Relaxed structures: F-43m ZnTe(110) on P63mc InN(11-20)

4 cells of ZnTe(110) on 3 of InN(11-20), with [001] along [1-100]; the film is strained by +0.8% and −0.2% in the plane and −0.2% along its normal. The learned potential PET-MAD placed the film on the substrate, for up to three pairs of terminations. DFT then relaxed up to 6 Å on each side of the interface, with the rest of the substrate held and the rest of the film rigid, and the same atoms of each slab alone.

The interface (78 In, 78 N, 36 Te and 36 Zn atoms), relaxed in r2SCAN+rVV10:
228
Lattice="0 6.1322 0 -17.1691 0 0 0 0 53.76" pbc="T T F"
N -16.458 1.997 6.624
N -10.735 1.997 6.624
N -5.012 1.997 6.624
N -13.596 4.13 6.627
N -7.873 4.13 6.627
N -2.15 4.13 6.627
In -14.432 2.245 6.873
In -8.709 2.245 6.873
In -2.986 2.245 6.873
In -11.57 3.882 6.876
In -5.847 3.882 6.876
In -0.124 3.882 6.876
In -17.159 0.993 8.376
N -13.599 1.031 8.421
In -11.436 0.993 8.376
N -7.876 1.031 8.421
In -5.713 0.993 8.376
N -2.153 1.031 8.421
N -16.46 5.1 8.422
In -14.297 5.137 8.378
N -10.738 5.1 8.422
In -8.574 5.137 8.378
N -5.014 5.1 8.422
In -2.851 5.137 8.378
N -16.474 2.032 10.177
N -10.751 2.032 10.177
N -5.028 2.032 10.177
In -14.304 2.053 10.215
In -8.581 2.053 10.215
In -2.858 2.053 10.215
In -17.166 4.077 10.216
N -13.613 4.099 10.178
In -11.443 4.077 10.216
N -7.89 4.099 10.178
In -5.72 4.077 10.216
N -2.167 4.099 10.178
In -17.159 1.022 11.957
N -13.603 1.022 11.957
In -11.435 1.022 11.957
N -7.88 1.022 11.957
In -5.713 1.022 11.957
N -2.157 1.022 11.957
N -16.464 5.11 11.957
In -14.297 5.11 11.957
N -10.741 5.11 11.957
In -8.574 5.11 11.957
N -5.018 5.11 11.957
In -2.851 5.11 11.957
N -16.464 2.044 13.727
In -14.297 2.044 13.727
N -10.741 2.044 13.727
In -8.574 2.044 13.727
N -5.018 2.044 13.727
In -2.851 2.044 13.727
In -17.159 4.088 13.727
N -13.603 4.088 13.727
In -11.435 4.088 13.727
N -7.88 4.088 13.727
In -5.713 4.088 13.727
N -2.157 4.088 13.727
In -17.159 1.022 15.497
N -13.603 1.022 15.497
In -11.435 1.022 15.497
N -7.88 1.022 15.497
In -5.713 1.022 15.497
N -2.157 1.022 15.497
N -16.464 5.11 15.497
In -14.297 5.11 15.497
N -10.741 5.11 15.497
In -8.574 5.11 15.497
N -5.018 5.11 15.497
In -2.851 5.11 15.497
N -16.464 2.044 17.268
In -14.297 2.044 17.268
N -10.741 2.044 17.268
In -8.574 2.044 17.268
N -5.018 2.044 17.268
In -2.851 2.044 17.268
In -17.159 4.088 17.268
N -13.603 4.088 17.268
In -11.435 4.088 17.268
N -7.88 4.088 17.268
In -5.713 4.088 17.268
N -2.157 4.088 17.268
In -17.159 1.022 19.038
N -13.603 1.022 19.038
In -11.435 1.022 19.038
N -7.88 1.022 19.038
In -5.713 1.022 19.038
N -2.157 1.022 19.038
N -16.464 5.11 19.038
In -14.297 5.11 19.038
N -10.741 5.11 19.038
In -8.574 5.11 19.038
N -5.018 5.11 19.038
In -2.851 5.11 19.038
N -16.464 2.044 20.808
In -14.297 2.044 20.808
N -10.741 2.044 20.808
In -8.574 2.044 20.808
N -5.018 2.044 20.808
In -2.851 2.044 20.808
In -17.159 4.088 20.808
N -13.603 4.088 20.808
In -11.435 4.088 20.808
N -7.88 4.088 20.808
In -5.713 4.088 20.808
N -2.157 4.088 20.808
In -17.159 1.022 22.578
N -13.603 1.022 22.578
In -11.435 1.022 22.578
N -7.88 1.022 22.578
In -5.713 1.022 22.578
N -2.157 1.022 22.578
N -16.464 5.11 22.578
In -14.297 5.11 22.578
N -10.741 5.11 22.578
In -8.574 5.11 22.578
N -5.018 5.11 22.578
In -2.851 5.11 22.578
In -8.582 2.01 24.342
In -2.862 2.056 24.314
N -7.875 4.029 24.275
N -13.603 4.062 24.325
In -11.442 4.063 24.31
N -2.169 4.093 24.337
In -14.3 2.025 24.351
N -10.768 2.015 24.405
N -16.462 2.051 24.377
N -5.024 2.058 24.356
In -5.715 4.102 24.354
In -0.014 4.099 24.351
N -7.853 0.876 26.02
N -2.182 0.979 26.057
In -0.042 1.038 26.138
In -8.568 4.997 26.063
In -14.292 5.076 26.082
N -10.741 5.119 26.054
N -5.042 5.149 26.143
N -16.436 5.15 26.104
N -13.617 0.99 26.195
In -11.441 0.996 26.199
In -5.7 1.06 26.151
In -2.881 5.086 26.152
In -2.919 2.148 27.69
N -13.465 3.922 27.733
N -8.005 3.87 27.736
In -11.266 3.985 27.746
In -8.47 1.877 27.78
In -14.488 2.089 27.802
N -2.101 4.025 27.799
In -5.926 4.165 27.849
In -0.048 4.158 27.848
N -5.039 2.219 27.891
N -10.639 1.982 27.97
N -16.595 2.089 27.982
Zn -13.724 5.035 29.271
Zn -0.4 1.517 29.625
Zn -5.06 1.507 29.741
Te -7.134 6.109 29.783
Te -2.78 0.117 29.861
Zn -10.567 1.697 29.862
Te -16.022 5.559 30.061
Te -11.378 5.453 30.18
Te -13.678 2.52 31.821
Te -9.354 2.701 31.946
Te -0.791 2.792 31.943
Te -5.068 3.03 31.886
Zn -7.294 4.464 31.854
Zn -2.845 4.49 31.889
Zn -15.726 4.084 32.246
Zn -11.611 3.994 32.367
Zn -5.09 1.365 33.992
Zn -13.702 1.232 34.1
Zn -9.351 1.187 34.124
Zn -0.838 1.241 34.083
Te -7.204 5.859 34.094
Te -2.978 5.887 34.114
Te -15.836 5.849 34.158
Te -11.542 5.849 34.177
Te -13.679 2.771 36.248
Te -9.387 2.771 36.248
Te -5.094 2.771 36.248
Te -0.802 2.771 36.248
Zn -15.825 4.304 36.248
Zn -11.533 4.304 36.248
Zn -7.24 4.304 36.248
Zn -2.948 4.304 36.248
Zn -13.679 1.238 38.395
Zn -9.387 1.238 38.395
Zn -5.094 1.238 38.395
Zn -0.802 1.238 38.395
Te -15.825 5.837 38.395
Te -11.533 5.837 38.395
Te -7.24 5.837 38.395
Te -2.948 5.837 38.395
Te -13.679 2.771 40.543
Te -9.387 2.771 40.543
Te -5.094 2.771 40.543
Te -0.802 2.771 40.543
Zn -15.825 4.304 40.543
Zn -11.533 4.304 40.543
Zn -7.24 4.304 40.543
Zn -2.948 4.304 40.543
Zn -13.678 1.227 42.66
Zn -9.386 1.227 42.66
Zn -5.094 1.227 42.66
Zn -0.801 1.227 42.66
Te -15.825 5.821 42.702
Te -11.532 5.821 42.702
Te -7.24 5.821 42.702
Te -2.948 5.821 42.702
Te -13.682 2.778 44.801
Te -9.389 2.778 44.801
Te -5.097 2.778 44.801
Te -0.805 2.778 44.801
Zn -15.827 4.319 44.903
Zn -11.534 4.319 44.903
Zn -7.242 4.319 44.903
Zn -2.95 4.319 44.903
Zn -13.684 0.772 46.425
Zn -9.392 0.772 46.425
Zn -5.1 0.772 46.425
Zn -0.807 0.772 46.425
Te -15.829 5.677 47.154
Te -11.536 5.677 47.154
Te -7.244 5.677 47.154
Te -2.952 5.677 47.154

The strained slab of F-43m ZnTe(110) alone (36 Te and 36 Zn atoms), relaxed in r2SCAN+rVV10:
72
Lattice="0 6.1322 0 -17.1691 0 0 0 0 30.72" pbc="T T F"
Te -15.835 5.667 6.602
Te -11.543 5.669 6.602
Te -7.251 5.669 6.601
Te -2.957 5.669 6.603
Zn -13.691 0.76 7.331
Zn -9.398 0.761 7.331
Zn -5.106 0.76 7.33
Zn -0.812 0.76 7.331
Zn -15.832 4.31 8.854
Zn -11.539 4.31 8.853
Zn -7.247 4.31 8.853
Zn -2.954 4.309 8.854
Te -13.687 2.767 8.955
Te -9.394 2.769 8.954
Te -5.102 2.768 8.955
Te -0.809 2.768 8.955
Zn -13.683 1.217 11.097
Zn -9.39 1.218 11.097
Zn -5.098 1.217 11.097
Zn -0.806 1.217 11.097
Te -15.83 5.812 11.054
Te -11.538 5.812 11.054
Te -7.245 5.812 11.054
Te -2.953 5.811 11.054
Te -13.684 2.765 13.214
Te -9.391 2.765 13.214
Te -5.099 2.765 13.214
Te -0.807 2.765 13.214
Zn -15.83 4.298 13.214
Zn -11.537 4.298 13.214
Zn -7.245 4.298 13.214
Zn -2.953 4.298 13.214
Zn -13.684 1.231 15.361
Zn -9.391 1.231 15.361
Zn -5.099 1.231 15.361
Zn -0.807 1.231 15.361
Te -15.83 5.831 15.361
Te -11.537 5.831 15.361
Te -7.245 5.831 15.361
Te -2.953 5.831 15.361
Te -13.684 2.765 17.508
Te -9.391 2.765 17.508
Te -5.099 2.765 17.508
Te -0.807 2.765 17.508
Zn -15.83 4.298 17.508
Zn -11.537 4.298 17.508
Zn -7.245 4.298 17.508
Zn -2.953 4.298 17.508
Zn -13.683 1.221 19.625
Zn -9.39 1.221 19.625
Zn -5.098 1.221 19.625
Zn -0.806 1.221 19.625
Te -15.829 5.815 19.667
Te -11.537 5.815 19.667
Te -7.245 5.815 19.667
Te -2.952 5.815 19.667
Te -13.686 2.772 21.767
Te -9.394 2.772 21.767
Te -5.102 2.772 21.767
Te -0.809 2.772 21.767
Zn -15.831 4.313 21.869
Zn -11.539 4.313 21.869
Zn -7.247 4.313 21.869
Zn -2.954 4.313 21.869
Zn -13.689 0.766 23.391
Zn -9.397 0.766 23.391
Zn -5.104 0.766 23.391
Zn -0.812 0.766 23.391
Te -15.833 5.671 24.119
Te -11.541 5.671 24.119
Te -7.249 5.671 24.119
Te -2.956 5.671 24.119
